Relaxed point defects in PdCs8I6 (Fm-3m)

Each is one defect in a periodic cell, named by the atoms that it adds and removes. Nearby atoms may have rearranged, and its site needn't be the most stable one. Unless it was free, the lattice is the bulk crystal's, which may come from another functional.

One I vacancy (Cs32I23Pd4, net moment 1 μB), relaxed in r2SCAN+rVV10:
59
Lattice="0 15.3017 0 -15.3017 0 0 -15.3017 15.3017 15.3017" pbc="T T T"
Pd -15.302 0.018 0.018
I -11.469 3.813 -0.001
I -3.833 3.813 -0.001
Cs -7.651 4.267 -0.002
Cs -11.048 7.643 0.007
Pd -7.651 7.646 0.005
Cs -4.253 7.643 0.007
Cs -7.651 11.029 0
I -11.477 11.471 0.001
I -3.825 11.471 0.001
Cs 0 11.912 -0.001
Cs -7.651 7.652 3.384
Cs -15.302 15.292 3.403
Cs -19.111 3.825 3.825
Cs -11.492 3.825 3.825
I -7.651 3.825 3.825
I -19.135 7.651 3.838
I -11.469 7.651 3.838
I -15.302 11.476 3.825
Cs -11.473 11.476 3.825
I -7.651 11.476 3.825
Cs -3.829 11.476 3.825
I -11.469 15.301 3.813
I -3.833 15.301 3.813
Cs -15.302 7.66 4.248
Cs -7.651 15.3 4.267
Pd -15.302 7.633 7.633
Cs -19.555 15.309 7.643
Cs -11.048 15.309 7.643
Pd -7.651 15.307 7.646
Cs -18.683 7.658 7.658
Cs -11.921 7.658 7.658
Cs -15.302 11.04 7.652
I -19.127 11.482 7.65
I -11.477 11.482 7.65
Cs -7.651 11.923 7.651
Cs -7.651 18.685 7.652
I -19.135 19.139 7.651
I -11.469 19.139 7.651
Cs -15.302 19.549 7.66
Cs -22.953 15.301 11.029
Cs -15.302 22.954 11.04
I -22.953 11.476 11.476
Cs -19.128 11.476 11.476
I -15.302 11.476 11.476
Cs -11.475 11.476 11.476
I -19.127 15.303 11.471
I -11.477 15.303 11.471
Cs -26.775 19.127 11.476
I -22.953 19.127 11.476
Cs -19.131 19.127 11.476
I -15.302 19.127 11.476
I -26.779 22.952 11.482
I -19.127 22.952 11.482
Cs -15.302 15.301 11.912
Cs -22.953 22.953 11.923
Cs -27.222 15.294 15.294
Cs -18.683 15.294 15.294
Cs -15.302 18.705 15.292
